Relaxed structures from a DFT study of interstitial Cu at the extrinsic stacking fault on (111) in SiC (F-43m)

They can include metastable forms and reference structures, such as a clean host or a free molecule. Learned potentials proposed many of the starting structures, and made any amorphous part.

A guest at one site (C120CuSi120, charge +1), relaxed in r2SCAN:
241
Lattice="9.2414 -5.3355 0 0 10.671 0 0 0 25.1666" pbc="T T T"
Si 4.631 -2.674 0.002
Si 7.69 -2.672 0.002
Si 6.192 -0.017 0.012
Si 7.712 2.663 0.002
Si -0.001 5.348 0.002
Si 6.162 5.348 0.002
Si 9.21 5.318 0.012
Si 3.08 5.372 0.012
Si 1.53 7.997 0.002
Si 3.08 -0.096 0.069
Si 1.456 2.717 0.069
Si 4.704 2.717 0.069
C 4.622 -2.666 1.886
C 7.701 -2.669 1.886
C 3.08 -0.007 1.916
C 6.168 -0.003 1.893
C 1.533 2.672 1.916
C 4.627 2.672 1.916
C 7.701 2.667 1.886
C 0.002 5.337 1.886
C 3.08 5.345 1.893
C 6.159 5.337 1.886
C 9.234 5.332 1.893
C 1.539 8.005 1.886
Si 6.161 -3.556 2.522
Si 9.23 -3.563 2.533
Si 4.632 -0.895 2.533
Si 7.707 -0.892 2.525
Si 3.08 1.779 2.529
Si 6.172 1.772 2.533
Si 7.695 4.444 2.525
Si 1.541 4.46 2.533
Si 4.62 4.46 2.533
Si 0 7.115 2.522
Si 3.08 7.121 2.525
Si 1.528 9.776 2.533
C 6.161 -3.556 4.403
C 9.239 -3.558 4.409
C 4.624 -0.89 4.409
C 7.704 -0.89 4.405
C 3.08 1.779 4.405
C 6.163 1.777 4.409
C 7.698 4.445 4.405
C 1.541 4.45 4.409
C 4.62 4.45 4.409
C 0 7.115 4.403
C 3.08 7.118 4.405
C 1.537 9.781 4.409
Si 3.08 -1.777 5.038
Si 6.164 -1.779 5.037
Si 1.539 0.889 5.038
Si 4.622 0.889 5.038
Si 7.704 0.888 5.037
Si 0 3.557 5.038
Si 3.08 3.559 5.038
Si 6.16 3.557 5.038
Si 9.238 3.556 5.037
Si 1.54 6.229 5.037
Si 4.62 6.229 5.038
Si 7.699 6.224 5.037
C 7.7 -4.446 6.918
C 3.08 -1.777 6.918
C 6.162 -1.778 6.918
C 1.54 0.89 6.918
C 4.621 0.89 6.918
C 7.702 0.889 6.918
C 0.001 3.557 6.918
C 3.08 3.558 6.918
C 6.16 3.557 6.918
C 9.24 3.557 6.918
C 1.54 6.227 6.918
C 4.621 6.227 6.918
Si 4.621 -2.666 7.546
Si 7.702 -2.668 7.546
Si -0.001 0 7.546
Si 3.08 0.001 7.546
Si 6.161 0 7.546
Si 1.54 2.668 7.546
Si 4.62 2.668 7.546
Si 7.701 2.668 7.546
Si 0.001 5.336 7.546
Si 3.08 5.337 7.546
Si 6.16 5.336 7.546
Si 1.54 8.005 7.546
C 4.621 -2.667 9.428
C 7.701 -2.667 9.428
C 0 0.001 9.428
C 3.08 0.001 9.428
C 6.161 0.001 9.428
C 1.54 2.668 9.428
C 4.62 2.668 9.428
C 7.701 2.668 9.428
C 0 5.336 9.428
C 3.08 5.336 9.428
C 6.161 5.336 9.428
C 1.54 8.004 9.428
Si 6.161 -3.556 10.059
Si 1.54 -0.889 10.059
Si 4.621 -0.889 10.059
Si 7.701 -0.889 10.059
Si 0 1.779 10.059
Si 3.08 1.779 10.059
Si 6.161 1.779 10.059
Si 1.54 4.447 10.059
Si 4.621 4.447 10.059
Si 7.701 4.447 10.059
Si 0 7.115 10.059
Si 3.08 7.115 10.059
C 6.161 -3.556 11.949
C 1.54 -0.889 11.949
C 4.621 -0.889 11.949
C 7.701 -0.889 11.949
C 0 1.779 11.949
C 3.08 1.779 11.95
C 6.161 1.779 11.949
C 1.54 4.447 11.949
C 4.621 4.447 11.949
C 7.701 4.447 11.949
C 0 7.115 11.949
C 3.08 7.115 11.949
Si 4.621 -2.667 12.571
Si 7.701 -2.667 12.571
Si 0 0.001 12.571
Si 3.08 0 12.571
Si 6.161 0.001 12.571
Si 1.54 2.668 12.571
Si 4.621 2.668 12.571
Si 7.701 2.668 12.571
Si 0 5.336 12.571
Si 3.08 5.336 12.571
Si 6.161 5.336 12.571
Si 1.54 8.004 12.571
C 4.621 -2.668 14.457
C 7.701 -2.667 14.457
C 0 0.001 14.457
C 3.08 0 14.458
C 6.161 0.001 14.457
C 1.54 2.669 14.458
C 4.621 2.669 14.458
C 7.702 2.669 14.457
C -0.001 5.337 14.457
C 3.08 5.336 14.457
C 6.161 5.336 14.457
C 1.54 8.003 14.457
Si 7.701 -4.445 15.084
Si 3.08 -1.779 15.083
Si 6.16 -1.778 15.084
Si 9.24 -1.777 15.083
Si 1.54 0.89 15.083
Si 4.621 0.89 15.083
Si 7.701 0.89 15.084
Si 3.08 3.558 15.083
Si 6.162 3.558 15.083
Si 1.54 6.225 15.084
Si 4.621 6.225 15.084
Si 0 8.893 15.084
C 7.702 -4.444 16.979
C 6.159 -1.778 16.979
C 9.239 -1.776 16.978
C 1.54 0.89 16.978
C 4.621 0.89 16.978
C 7.7 0.891 16.979
C 3.08 3.558 16.978
C 6.163 3.559 16.978
C 1.54 6.224 16.979
C 4.621 6.224 16.979
C 0.001 8.893 16.979
C 3.08 8.89 16.978
Si 7.699 -2.666 17.596
Si 0 0.001 17.597
Si 3.08 -0.003 17.591
Si 6.161 0.001 17.597
Si 9.239 0.002 17.596
Si 1.537 2.67 17.591
Si 4.624 2.67 17.591
Si 7.703 2.67 17.596
Si 3.08 5.336 17.597
Si 6.163 5.337 17.596
Si 1.54 8.001 17.596
Si 4.62 8.001 17.596
C 7.697 -2.664 19.488
C 0.001 0.001 19.492
C 3.08 -0.005 19.483
C 6.16 0.001 19.492
C 9.236 0.003 19.489
C 1.535 2.671 19.483
C 4.625 2.671 19.483
C 7.705 2.671 19.488
C 3.08 5.335 19.492
C 6.166 5.338 19.489
C 1.541 7.998 19.488
C 4.62 7.999 19.488
Si 6.161 -3.556 20.114
Si 9.234 -3.552 20.1
Si 4.621 -0.897 20.1
Si 7.7 -0.888 20.115
Si 3.08 1.779 20.074
Si 6.168 1.783 20.1
Si 7.702 4.448 20.115
Si 1.533 4.452 20.1
Si 4.628 4.452 20.1
Si 0 7.115 20.114
Si 3.08 7.113 20.115
Si 1.54 9.774 20.1
C 3.08 1.779 21.929
C 6.161 -3.556 22.009
C 9.215 -3.549 21.997
C 4.627 -0.915 21.997
C 7.701 -0.889 22.011
C 6.187 1.787 21.997
C 7.701 4.447 22.011
C 1.52 4.466 21.997
C 4.641 4.466 21.997
C 0 7.115 22.009
C 3.08 7.115 22.011
C 1.534 9.756 21.997
Si 6.171 -1.789 22.641
Si 9.236 -1.775 22.638
Si 1.455 0.841 22.568
Si 4.705 0.841 22.568
Si 7.716 0.886 22.641
Si 9.231 3.547 22.641
Si 6.166 3.561 22.638
Si 3.08 3.656 22.568
Si 1.536 6.24 22.641
Si 4.625 6.24 22.641
Si 7.686 6.222 22.641
Si 3.08 8.887 22.638
Cu 3.081 1.779 23.897
C 6.163 -1.783 24.532
C 9.217 -1.764 24.529
C 7.707 0.891 24.532
C 6.185 3.572 24.529
C 9.239 3.553 24.532
C 1.537 6.23 24.532
C 4.624 6.23 24.532
C 7.696 6.226 24.532
C 3.08 8.865 24.529
C 1.476 0.853 24.56
C 4.685 0.853 24.56
C 3.08 3.632 24.56

A guest at one site (C120CuSi120, charge +1), relaxed in r2SCAN:
241
Lattice="9.2414 -5.3355 0 0 10.671 0 0 0 25.1666" pbc="T T T"
C 0 0 1.792
C 4.62 -2.667 1.874
C 7.681 -2.648 1.86
C 3.107 0.008 1.86
C 6.161 0 1.872
C 7.694 2.641 1.86
C 1.56 2.687 1.86
C 4.621 2.668 1.874
C 0 5.336 1.874
C 3.08 5.336 1.872
C 6.134 5.344 1.86
C 1.547 7.977 1.86
Si 1.625 -0.938 2.431
Si 0 1.877 2.431
Si 7.616 4.397 2.431
Si 6.155 -3.554 2.501
Si 4.635 -0.892 2.504
Si 7.697 -0.875 2.504
Si 3.086 1.782 2.5
Si 6.15 1.768 2.504
Si 4.606 4.443 2.504
Si 1.545 4.461 2.504
Si 0 7.108 2.5
Si 3.091 7.103 2.504
Cu 0 0 3.76
C 6.137 -3.543 4.392
C 1.604 -0.926 4.423
C 4.626 -0.888 4.395
C 7.698 -0.885 4.395
C 3.105 1.793 4.392
C 6.159 1.774 4.395
C 0 1.853 4.423
C 4.615 4.447 4.395
C 7.637 4.41 4.423
C 1.544 4.451 4.395
C 0 7.086 4.392
C 3.082 7.109 4.395
Si 3.111 -1.796 5.041
Si 6.16 -1.766 5.031
Si 4.631 0.884 5.031
Si 7.691 0.883 5.031
Si 6.13 3.539 5.041
Si 0 3.593 5.041
Si 3.081 3.569 5.031
Si 1.55 6.218 5.031
Si 4.61 6.22 5.031
Si 7.617 -4.398 5.098
Si 1.624 0.938 5.098
Si 0 8.796 5.098
C 7.694 -4.442 6.946
C 3.087 -1.782 6.922
C 6.162 -1.778 6.915
C 1.547 0.893 6.946
C 4.62 0.888 6.915
C 7.7 0.891 6.915
C 0 3.566 6.922
C 3.079 3.558 6.915
C 6.154 3.553 6.922
C 1.541 6.226 6.915
C 4.621 6.223 6.915
C 0 8.885 6.946
Si 4.626 -2.671 7.554
Si 7.701 -2.654 7.562
Si 0 0 7.558
Si 3.092 -0.007 7.562
Si 6.161 0 7.551
Si 1.54 2.681 7.562
Si 4.615 2.665 7.554
Si 7.689 2.662 7.562
Si 0 5.342 7.554
Si 3.08 5.336 7.551
Si 6.15 5.329 7.562
Si 1.552 7.997 7.562
C 4.623 -2.669 9.433
C 7.701 -2.664 9.437
C 0 0 9.433
C 3.083 -0.002 9.437
C 6.161 0 9.431
C 1.54 2.671 9.437
C 4.618 2.667 9.433
C 7.698 2.667 9.437
C 0 5.339 9.433
C 3.08 5.336 9.431
C 6.158 5.334 9.437
C 1.543 8.002 9.437
Si 6.161 -3.557 10.071
Si 1.541 -0.89 10.07
Si 4.623 -0.891 10.07
Si 7.701 -0.886 10.071
Si 0 1.78 10.07
Si 3.08 1.779 10.071
Si 6.158 1.777 10.07
Si 1.54 4.45 10.07
Si 4.618 4.445 10.071
Si 7.699 4.446 10.07
Si 0 7.115 10.071
Si 3.083 7.113 10.07
C 6.161 -3.557 11.956
C 1.54 -0.889 11.955
C 4.621 -0.89 11.956
C 7.701 -0.888 11.956
C 0 1.779 11.955
C 3.08 1.778 11.956
C 6.16 1.778 11.956
C 1.54 4.448 11.956
C 4.619 4.446 11.956
C 7.701 4.447 11.955
C 0 7.115 11.956
C 3.081 7.114 11.956
Si 4.621 -2.668 12.583
Si 7.701 -2.667 12.582
Si 0 0 12.582
Si 3.081 0 12.582
Si 6.161 0 12.583
Si 1.54 2.669 12.582
Si 4.62 2.668 12.583
Si 7.7 2.668 12.582
Si 0 5.337 12.583
Si 3.08 5.336 12.583
Si 6.16 5.335 12.582
Si 1.54 8.003 12.582
C 4.62 -2.668 14.464
C 7.701 -2.667 14.464
C 0 0 14.464
C 3.08 0 14.464
C 6.161 0 14.464
C 1.54 2.668 14.464
C 4.62 2.668 14.464
C 7.701 2.668 14.464
C 0 5.336 14.464
C 3.08 5.336 14.464
C 6.16 5.336 14.464
C 1.54 8.003 14.464
Si 7.701 -4.446 15.095
Si 3.08 -1.778 15.095
Si 6.161 -1.778 15.096
Si 1.54 0.89 15.095
Si 4.62 0.889 15.096
Si 7.701 0.89 15.096
Si 0 3.557 15.095
Si 3.08 3.557 15.096
Si 6.16 3.557 15.095
Si 1.54 6.225 15.096
Si 4.62 6.225 15.096
Si 0 8.893 15.095
C 7.701 -4.446 16.985
C 3.08 -1.778 16.985
C 6.16 -1.778 16.986
C 1.54 0.889 16.985
C 4.62 0.89 16.986
C 7.701 0.889 16.986
C 0 3.557 16.985
C 3.08 3.557 16.986
C 6.161 3.557 16.985
C 1.54 6.225 16.986
C 4.62 6.225 16.986
C 0 8.893 16.985
Si 4.62 -2.667 17.607
Si 7.701 -2.668 17.607
Si 0 0 17.607
Si 3.08 0 17.607
Si 6.16 0 17.608
Si 1.54 2.668 17.607
Si 4.621 2.668 17.607
Si 7.701 2.668 17.607
Si 0 5.335 17.607
Si 3.08 5.336 17.608
Si 6.161 5.336 17.607
Si 1.54 8.003 17.607
C 4.619 -2.667 19.494
C 7.7 -2.668 19.494
C 0 0 19.494
C 3.08 0.001 19.494
C 6.161 0 19.495
C 1.54 2.668 19.494
C 4.621 2.668 19.494
C 7.701 2.668 19.494
C 0 5.335 19.494
C 3.08 5.336 19.495
C 6.161 5.336 19.494
C 1.539 8.003 19.494
Si 6.159 -3.556 20.115
Si 1.54 -0.889 20.115
Si 4.62 -0.889 20.116
Si 7.701 -0.89 20.116
Si 0 1.779 20.115
Si 3.081 1.779 20.115
Si 6.161 1.779 20.116
Si 1.54 4.446 20.116
Si 4.621 4.447 20.116
Si 7.701 4.446 20.115
Si 0 7.113 20.115
Si 3.079 7.114 20.116
C 6.158 -3.555 22.005
C 1.54 -0.889 22.006
C 4.619 -0.888 22.007
C 7.7 -0.891 22.007
C 0 1.779 22.006
C 3.083 1.78 22.005
C 6.162 1.779 22.007
C 1.54 4.445 22.007
C 4.621 4.448 22.007
C 7.701 4.446 22.006
C 0 7.111 22.005
C 3.078 7.115 22.007
Si 7.698 -4.444 22.62
Si 3.08 -1.778 22.626
Si 6.158 -1.777 22.626
Si 1.543 0.891 22.62
Si 4.623 0.891 22.626
Si 7.701 0.887 22.626
Si 0 3.557 22.626
Si 3.083 3.558 22.626
Si 6.161 3.557 22.626
Si 1.54 6.222 22.626
Si 4.618 6.227 22.626
Si 0 8.889 22.62
C 7.696 -4.443 24.513
C 3.08 -1.778 24.521
C 6.156 -1.776 24.518
C 1.545 0.892 24.513
C 4.625 0.893 24.518
C 7.701 0.884 24.518
C 0 3.556 24.521
C 3.085 3.559 24.518
C 6.161 3.558 24.521
C 1.54 6.22 24.518
C 4.616 6.228 24.518
C 0 8.887 24.513
Si 4.619 -2.667 25.144
Si 7.694 -2.663 25.13
Si 0 0 25.104
Si 3.088 0.004 25.129
Si 6.161 0 25.143
Si 1.547 2.673 25.13
Si 4.622 2.669 25.144
Si 7.7 2.659 25.13
Si 0 5.334 25.144
Si 3.08 5.336 25.143
Si 6.153 5.34 25.13
Si 1.54 7.995 25.13

A guest at one site (C120CuSi120, charge +1), relaxed in r2SCAN:
241
Lattice="9.2414 -5.3355 0 0 10.671 0 0 0 25.1666" pbc="T T T"
C 4.622 -2.668 1.878
C 7.703 -2.668 1.879
C 0.001 0 1.879
C 3.081 0 1.879
C 6.162 0 1.878
C 1.541 2.668 1.879
C 4.621 2.668 1.879
C 7.702 2.668 1.878
C 0.001 5.336 1.878
C 3.081 5.336 1.878
C 6.162 5.335 1.878
C 1.541 8.004 1.879
Si 6.162 -3.557 2.501
Si 1.541 -0.889 2.502
Si 4.622 -0.889 2.501
Si 7.702 -0.889 2.501
Si 0.001 1.779 2.502
Si 3.081 1.779 2.502
Si 6.161 1.779 2.501
Si 1.541 4.447 2.501
Si 4.621 4.446 2.501
Si 7.702 4.446 2.501
Si 0.001 7.115 2.501
Si 3.081 7.115 2.501
C 6.162 -3.557 4.388
C 1.541 -0.889 4.391
C 4.622 -0.889 4.389
C 7.702 -0.889 4.388
C 0.001 1.778 4.391
C 3.081 1.778 4.391
C 6.161 1.779 4.388
C 1.541 4.446 4.389
C 4.621 4.446 4.388
C 7.702 4.446 4.389
C 0.001 7.115 4.388
C 3.081 7.115 4.388
Si 7.702 -4.446 5.01
Si 3.082 -1.778 5.01
Si 6.162 -1.778 5.009
Si 1.541 0.889 5.013
Si 4.622 0.889 5.01
Si 7.702 0.889 5.006
Si 0.001 3.557 5.01
Si 3.081 3.557 5.01
Si 6.162 3.557 5.009
Si 1.541 6.225 5.009
Si 4.622 6.225 5.006
Si 0.001 8.893 5.01
C 7.701 -4.446 6.902
C 3.082 -1.779 6.902
C 6.161 -1.778 6.899
C 1.541 0.889 6.907
C 4.622 0.89 6.902
C 7.702 0.889 6.895
C 0 3.558 6.902
C 3.082 3.558 6.902
C 6.162 3.557 6.899
C 1.541 6.225 6.899
C 4.622 6.225 6.895
C 0.001 8.892 6.902
Si 7.7 -2.666 7.519
Si 3.084 -0.001 7.52
Si 6.165 0.001 7.515
Si 9.24 0.003 7.515
Si 1.541 2.671 7.52
Si 4.624 2.669 7.519
Si 7.701 2.665 7.515
Si 3.084 5.338 7.515
Si 6.159 5.336 7.515
Si 9.24 5.334 7.52
Si 1.541 8.001 7.519
Si 4.623 8 7.515
C 7.699 -2.666 9.411
C 3.087 -0.003 9.417
C 6.17 0.001 9.407
C 9.238 0.007 9.407
C 1.541 2.675 9.417
C 4.625 2.67 9.411
C 7.699 2.661 9.407
C 3.086 5.342 9.407
C 6.154 5.336 9.407
C 9.236 5.332 9.417
C 1.541 8 9.411
C 4.625 7.997 9.407
Si 9.237 -3.554 10.028
Si 4.642 -0.901 10.011
Si 7.706 -0.889 10.04
Si 3.087 1.782 10.028
Si 6.16 1.775 10.04
Si 9.24 1.782 10.04
Si 4.617 4.447 10.04
Si 7.682 4.435 10.011
Si 1.541 4.47 10.011
Si 3.084 7.118 10.04
Si 6.164 7.11 10.04
Si 1.541 9.775 10.028
C 9.219 -3.543 11.922
C 4.705 -0.937 11.909
C 7.717 -0.888 11.941
C 3.105 1.792 11.922
C 6.156 1.765 11.941
C 9.234 1.791 11.941
C 4.607 4.448 11.941
C 7.619 4.399 11.909
C 1.541 4.542 11.909
C 3.09 7.127 11.941
C 6.168 7.101 11.941
C 1.541 9.755 11.922
Si 3.233 -0.087 12.499
Si 1.541 2.843 12.499
Si 9.091 5.249 12.499
Si 7.694 -2.663 12.576
Si 6.195 -0.001 12.575
Si 9.228 0.029 12.575
Si 7.684 2.641 12.575
Si 4.63 2.673 12.576
Si 6.129 5.334 12.575
Si 3.096 5.365 12.575
Si 1.541 7.994 12.576
Si 4.639 7.976 12.575
Cu 1.541 0.889 13.245
C 4.627 -2.671 14.46
C 7.704 -2.668 14.464
C 3.108 -0.015 14.484
C 6.168 -0.003 14.46
C 1.541 2.699 14.484
C 4.62 2.667 14.464
C 7.697 2.664 14.46
C 0.001 5.342 14.46
C 3.082 5.343 14.46
C 6.156 5.333 14.46
C 9.215 5.32 14.484
C 1.541 8.005 14.464
Si 6.164 -1.779 15.102
Si 9.234 -1.766 15.108
Si 4.636 0.891 15.108
Si 7.702 0.89 15.103
Si 9.236 3.544 15.108
Si 3.09 3.569 15.108
Si 6.16 3.556 15.102
Si 1.541 6.227 15.102
Si 4.622 6.225 15.103
Si 7.688 6.227 15.108
Si 3.087 8.88 15.108
Si 1.541 0.89 15.313
C 7.7 -4.445 16.999
C 3.082 -1.78 16.998
C 6.162 -1.778 16.992
C 4.623 0.89 16.999
C 7.702 0.89 16.992
C 0 3.559 16.999
C 3.083 3.559 16.999
C 6.162 3.557 16.992
C 1.541 6.225 16.992
C 4.622 6.225 16.992
C 0 8.891 16.999
C 1.541 0.89 17.109
Si 4.625 -2.67 17.627
Si 7.7 -2.666 17.629
Si 6.165 -0.001 17.627
Si 4.624 2.669 17.629
Si 7.699 2.666 17.627
Si 0.001 5.34 17.627
Si 3.082 5.34 17.627
Si 6.159 5.334 17.627
Si 1.541 8.001 17.629
Si 3.106 -0.014 17.66
Si 1.541 2.697 17.66
Si 9.218 5.322 17.66
C 4.624 -2.668 19.508
C 7.702 -2.667 19.509
C 3.088 -0.004 19.527
C 6.163 -0.001 19.508
C 1.541 2.676 19.527
C 4.622 2.668 19.509
C 7.7 2.668 19.508
C 0.001 5.338 19.508
C 3.081 5.338 19.508
C 6.16 5.335 19.508
C 9.236 5.332 19.527
C 1.541 8.004 19.509
Si 6.162 -3.558 20.14
Si 9.239 -3.555 20.147
Si 4.628 -0.893 20.148
Si 7.703 -0.888 20.14
Si 3.084 1.781 20.147
Si 6.162 1.778 20.14
Si 4.62 4.447 20.14
Si 7.695 4.443 20.148
Si 1.541 4.454 20.148
Si 0 7.115 20.14
Si 3.082 7.115 20.14
Si 1.541 9.779 20.147
C 6.162 -3.557 22.022
C 1.541 -0.89 22.026
C 4.625 -0.891 22.026
C 7.703 -0.889 22.022
C 0 1.779 22.026
C 3.082 1.779 22.026
C 6.161 1.778 22.022
C 4.621 4.447 22.022
C 7.699 4.445 22.026
C 1.541 4.45 22.026
C 0.001 7.115 22.022
C 3.082 7.115 22.022
Si 7.702 0.89 22.65
Si 4.622 6.225 22.65
Si 7.701 -4.447 22.652
Si 3.083 -1.779 22.652
Si 6.164 -1.779 22.652
Si 1.541 0.89 22.653
Si 4.623 0.889 22.652
Si 0.001 3.559 22.652
Si 3.081 3.559 22.652
Si 6.16 3.556 22.652
Si 1.541 6.228 22.652
Si 0 8.892 22.652
C 7.702 -4.446 24.535
C 3.082 -1.778 24.535
C 6.163 -1.779 24.535
C 1.541 0.89 24.535
C 4.622 0.889 24.535
C 7.702 0.89 24.533
C 0.001 3.558 24.535
C 3.081 3.558 24.535
C 6.161 3.557 24.535
C 1.541 6.227 24.535
C 4.622 6.225 24.533
C 0.001 8.893 24.535
Si 4.622 -2.668 25.159
Si 7.703 -2.668 25.16
Si 0.001 0 25.16
Si 3.082 0 25.16
Si 6.162 0 25.159
Si 1.541 2.668 25.16
Si 4.621 2.668 25.16
Si 7.702 2.668 25.159
Si 0.001 5.336 25.159
Si 3.081 5.336 25.159
Si 6.161 5.335 25.159
Si 1.541 8.004 25.16

A guest at one site (C120CuSi120, charge +1), relaxed in r2SCAN:
241
Lattice="9.2414 -5.3355 0 0 10.671 0 0 0 25.1666" pbc="T T T"
Cu 1.541 0.89 1.245
C 7.677 -2.653 1.878
C 3.145 -0.036 1.908
C 6.167 0.002 1.88
C 9.238 0.005 1.88
C 1.54 2.743 1.908
C 4.645 2.683 1.878
C 7.7 2.663 1.88
C 3.084 5.341 1.88
C 6.156 5.337 1.88
C 9.178 5.299 1.908
C 1.541 7.976 1.878
C 4.623 7.999 1.88
Si 4.652 -0.906 2.527
Si 7.701 -0.877 2.517
Si 6.172 1.774 2.517
Si 9.232 1.773 2.517
Si 7.67 4.429 2.527
Si 1.541 4.483 2.527
Si 4.622 4.459 2.517
Si 3.091 7.108 2.517
Si 6.151 7.109 2.517
Si 9.158 -3.508 2.584
Si 3.165 1.828 2.584
Si 1.541 9.686 2.584
C 6.162 -3.558 4.401
C 9.235 -3.552 4.431
C 4.628 -0.893 4.408
C 7.703 -0.888 4.401
C 3.087 1.783 4.431
C 6.161 1.777 4.401
C 9.24 1.78 4.401
C 4.619 4.448 4.401
C 7.694 4.443 4.408
C 1.541 4.455 4.408
C 3.082 7.116 4.401
C 1.541 9.775 4.431
Si 3.092 -1.784 5.048
Si 6.167 -1.781 5.04
Si 1.541 0.89 5.044
Si 4.632 0.883 5.048
Si 7.701 0.89 5.037
Si 0.001 3.571 5.048
Si 3.08 3.571 5.048
Si 6.156 3.555 5.04
Si 9.23 3.552 5.048
Si 1.541 6.232 5.04
Si 4.621 6.226 5.037
Si 7.69 6.219 5.048
C 3.084 -1.779 6.923
C 6.164 -1.779 6.92
C 1.541 0.89 6.92
C 4.624 0.888 6.923
C 7.701 0.89 6.918
C 0.001 3.561 6.923
C 3.08 3.561 6.923
C 6.159 3.556 6.92
C 9.239 3.557 6.923
C 1.541 6.229 6.92
C 4.621 6.226 6.918
C 7.699 6.224 6.923
Si 9.24 -5.336 7.552
Si 4.624 -2.668 7.552
Si 7.702 -2.667 7.552
Si 3.082 0 7.552
Si 6.164 -0.001 7.552
Si 1.541 2.67 7.552
Si 4.621 2.668 7.552
Si 7.699 2.667 7.552
Si 0.001 5.339 7.552
Si 3.081 5.339 7.552
Si 6.159 5.335 7.552
Si 1.541 8.005 7.552
C 4.622 -2.667 9.431
C 7.702 -2.667 9.432
C 0 0.001 9.431
C 3.081 0.001 9.431
C 6.162 0 9.431
C 1.541 2.669 9.431
C 4.62 2.668 9.432
C 7.7 2.668 9.431
C 0 5.337 9.431
C 3.081 5.337 9.431
C 6.16 5.336 9.431
C 1.541 8.005 9.432
Si 6.162 -3.557 10.065
Si 1.541 -0.888 10.065
Si 4.622 -0.889 10.064
Si 7.702 -0.889 10.065
Si 0 1.779 10.065
Si 3.081 1.779 10.065
Si 6.161 1.779 10.065
Si 1.541 4.448 10.064
Si 4.62 4.447 10.065
Si 7.701 4.447 10.064
Si 0 7.115 10.065
Si 3.081 7.115 10.065
C 6.161 -3.556 11.953
C 1.541 -0.888 11.953
C 4.621 -0.889 11.952
C 7.702 -0.889 11.953
C 0 1.779 11.953
C 3.081 1.779 11.953
C 6.161 1.779 11.953
C 1.541 4.447 11.952
C 4.621 4.447 11.953
C 7.701 4.447 11.952
C 0 7.115 11.953
C 3.081 7.115 11.953
Si 4.621 -2.667 12.577
Si 7.702 -2.667 12.577
Si 0 0.001 12.577
Si 3.081 0.001 12.577
Si 6.161 0.001 12.577
Si 1.541 2.669 12.577
Si 4.621 2.668 12.577
Si 7.701 2.668 12.577
Si 0 5.336 12.577
Si 3.081 5.336 12.577
Si 6.161 5.336 12.577
Si 1.541 8.004 12.577
C 4.621 -2.667 14.461
C 7.701 -2.667 14.461
C 0 0.001 14.461
C 3.081 0.001 14.461
C 6.161 0.001 14.461
C 1.541 2.669 14.461
C 4.621 2.669 14.461
C 7.702 2.668 14.461
C 0 5.336 14.461
C 3.081 5.336 14.461
C 6.161 5.336 14.461
C 1.541 8.004 14.461
Si 7.702 -4.445 15.089
Si 3.081 -1.778 15.089
Si 6.161 -1.778 15.09
Si 1.541 0.89 15.089
Si 4.621 0.89 15.089
Si 7.702 0.89 15.09
Si 0 3.558 15.089
Si 3.081 3.558 15.089
Si 6.162 3.558 15.09
Si 1.541 6.225 15.09
Si 4.621 6.226 15.09
Si 0 8.893 15.089
C 7.702 -4.445 16.982
C 3.081 -1.778 16.982
C 6.161 -1.777 16.982
C 1.541 0.89 16.982
C 4.621 0.89 16.982
C 7.702 0.89 16.983
C 0 3.558 16.982
C 3.081 3.558 16.982
C 6.162 3.558 16.982
C 1.541 6.225 16.982
C 4.621 6.226 16.983
C 0.001 8.893 16.982
Si 4.621 -2.667 17.602
Si 7.701 -2.666 17.601
Si 0 0.001 17.601
Si 3.081 0.001 17.601
Si 6.161 0.001 17.602
Si 1.541 2.669 17.601
Si 4.622 2.669 17.601
Si 7.702 2.669 17.602
Si 0 5.336 17.602
Si 3.081 5.336 17.602
Si 6.162 5.337 17.602
Si 1.541 8.003 17.601
C 4.62 -2.667 19.492
C 7.699 -2.666 19.49
C 0 0.001 19.491
C 3.081 0.001 19.491
C 6.16 0.002 19.492
C 1.541 2.669 19.491
C 4.624 2.67 19.49
C 7.703 2.669 19.492
C 0 5.335 19.492
C 3.081 5.335 19.492
C 6.162 5.338 19.492
C 1.541 8.001 19.49
Si 6.159 -3.555 20.111
Si 9.239 -3.555 20.106
Si 4.621 -0.888 20.112
Si 7.699 -0.887 20.111
Si 3.084 1.781 20.106
Si 6.164 1.781 20.111
Si 1.541 4.447 20.112
Si 4.624 4.448 20.111
Si 7.702 4.447 20.112
Si 0.001 7.112 20.111
Si 3.081 7.112 20.111
Si 1.541 9.779 20.106
C 6.157 -3.553 22.004
C 9.237 -3.553 21.998
C 4.62 -0.888 22.007
C 7.697 -0.886 22.004
C 3.086 1.782 21.998
C 6.166 1.782 22.004
C 1.541 4.446 22.007
C 4.626 4.449 22.004
C 7.702 4.447 22.007
C 0.001 7.109 22.004
C 3.08 7.109 22.004
C 1.541 9.777 21.998
Si 7.694 -4.442 22.615
Si 6.16 -1.777 22.629
Si 9.235 -1.773 22.615
Si 1.541 0.89 22.589
Si 4.629 0.894 22.615
Si 7.702 0.89 22.629
Si 3.088 3.563 22.615
Si 6.163 3.559 22.629
Si 1.541 6.224 22.629
Si 4.621 6.226 22.629
Si 0 8.885 22.615
Si 3.081 8.885 22.615
C 1.541 0.89 24.444
C 6.161 -1.778 24.526
C 9.222 -1.759 24.512
C 4.648 0.898 24.512
C 7.702 0.89 24.524
C 9.235 3.531 24.512
C 3.101 3.577 24.512
C 6.161 3.558 24.526
C 1.541 6.225 24.526
C 4.621 6.226 24.524
C 7.675 6.233 24.512
C 3.087 8.866 24.512
Si 3.166 -0.048 25.083
Si 1.541 2.767 25.083
Si 9.157 5.287 25.083
Si 7.696 -2.664 25.153
Si 6.176 -0.003 25.156
Si 9.237 0.015 25.156
Si 4.626 2.672 25.153
Si 7.691 2.657 25.156
Si 6.147 5.333 25.156
Si 3.085 5.351 25.156
Si 1.541 7.998 25.153
Si 4.631 7.993 25.156
